Relaxed surfaces of PtCuAl4 (P4/mmm)

Miller indices refer to the conventional cell with roughly a = 4.1 Å, c = 5.8 Å. A slab's termination, or an adsorbate's site, needn't be the most stable one. Unless it was free, the lattice is the bulk crystal's, which may come from another functional.

A (101) slab (20 Al, 5 Cu and 5 Pt atoms), relaxed in r2SCAN:
30
Lattice="4.116 0 0 0 7.1444 0 0 0 29.3999" pbc="T T F"
Al 0 0.017 7.405
Al 2.058 3.57 7.407
Cu 2.058 1.189 7.998
Pt 0 4.778 8.04
Al 0 2.351 8.762
Al 2.058 6.011 8.861
Al 2.058 1.163 10.508
Al 0 4.819 10.544
Pt 0 2.401 11.315
Cu 2.058 5.97 11.362
Al 2.058 3.623 12.202
Al 0 7.134 12.163
Al 0 2.44 13.874
Al 2.058 5.95 13.854
Pt 0 0.03 14.7
Cu 2.058 3.603 14.7
Al 2.058 1.255 15.546
Al 0 4.765 15.526
Al 0 0.072 17.237
Al 2.058 3.583 17.198
Cu 2.058 1.235 18.037
Pt 0 4.804 18.085
Al 0 2.386 18.856
Al 2.058 6.042 18.892
Al 2.058 1.195 20.539
Al 0 4.855 20.638
Pt 0 2.427 21.36
Cu 2.058 6.016 21.402
Al 0 0.044 21.995
Al 2.058 3.635 21.993

A (001) slab (24 Al, 6 Cu and 6 Pt atoms), relaxed in r2SCAN with the first 18 atoms held:
36
Lattice="5.8209 0 0 0 5.8209 0 0 0 30.3141" pbc="T T F"
Al 1.455 1.455 11.525
Al 4.366 1.455 11.525
Al 1.455 4.366 11.525
Al 4.366 4.366 11.525
Cu 2.91 0 12.95
Cu 0 2.91 12.95
Al 1.455 1.455 14.374
Al 4.366 1.455 14.374
Al 1.455 4.366 14.374
Al 4.366 4.366 14.374
Pt 0 0 15.869
Pt 2.91 2.91 15.869
Al 1.455 1.455 17.365
Al 4.366 1.455 17.365
Al 1.455 4.366 17.365
Al 4.366 4.366 17.365
Cu 2.91 0 18.789
Cu 0 2.91 18.789
Cu 0.001 2.91 7.216
Cu 2.911 5.82 7.216
Al 1.456 1.454 8.547
Al 4.366 1.455 8.548
Al 1.456 4.365 8.548
Al 4.367 4.365 8.548
Pt 0 0 10.035
Pt 2.911 2.91 10.035
Al 1.464 1.446 20.205
Al 4.374 1.466 20.205
Al 1.444 4.358 20.205
Al 4.356 4.376 20.205
Pt 5.819 0.002 21.799
Pt 2.908 2.912 21.799
Al 3.886 0.98 22.989
Al 0.973 1.937 22.987
Al 4.839 3.892 22.99
Al 1.931 4.846 22.989

A (100) slab (16 Al, 4 Cu and 4 Pt atoms), relaxed in r2SCAN with the first 12 atoms held:
24
Lattice="4.116 0 0 0 5.8396 0 0 0 28.626" pbc="T T F"
Al 0 1.495 11.226
Cu 2.058 2.92 11.226
Al 0 4.344 11.226
Pt 0 0 13.284
Al 2.058 1.495 13.284
Al 2.058 4.344 13.284
Al 0 1.495 15.342
Cu 2.058 2.92 15.342
Al 0 4.344 15.342
Pt 0 0 17.4
Al 2.058 1.495 17.4
Al 2.058 4.344 17.4
Al 0 1.568 7.209
Cu 2.058 2.92 7.152
Al 0 4.272 7.209
Pt 0 0 9.149
Al 2.058 1.497 9.185
Al 2.058 4.342 9.185
Al 0 1.491 19.455
Cu 2.058 2.92 19.458
Al 0 4.349 19.455
Pt 0 0 21.445
Al 2.058 1.446 21.438
Al 2.058 4.394 21.438

A (201) slab (24 Al, 6 Cu and 6 Pt atoms), relaxed in r2SCAN with the first 14 atoms held:
36
Lattice="4.116 0 0 0 12.3832 0 0 0 25.8659" pbc="T T F"
Al 2.058 5.55 10.992
Al 0 11.741 10.992
Cu 2.058 0.702 11.465
Al 0 2.045 11.939
Al 2.058 8.237 11.939
Pt 0 9.647 12.436
Al 0 4.866 12.933
Al 2.058 11.057 12.933
Cu 2.058 6.209 13.406
Al 2.058 1.361 13.88
Al 0 7.553 13.88
Pt 0 2.771 14.377
Al 2.058 4.182 14.874
Al 0 10.373 14.874
Al 0 0.825 7.324
Cu 2.058 2.143 7.62
Al 0 3.434 8.098
Al 2.058 9.708 8.339
Pt 0 11.058 8.59
Al 2.058 0.084 9.034
Al 0 6.269 9.171
Cu 2.058 7.561 9.536
Al 2.058 2.741 10.016
Al 0 8.896 9.974
Pt 0 4.14 10.495
Cu 2.058 11.71 15.322
Al 0 0.659 15.804
Al 2.058 6.878 15.83
Pt 0 8.279 16.285
Al 2.058 9.641 16.721
Al 0 3.437 16.846
Cu 2.058 4.795 17.271
Al 0 6.104 17.499
Al 2.058 12.313 17.717
Pt 0 1.315 18.192
Al 2.058 2.651 18.523
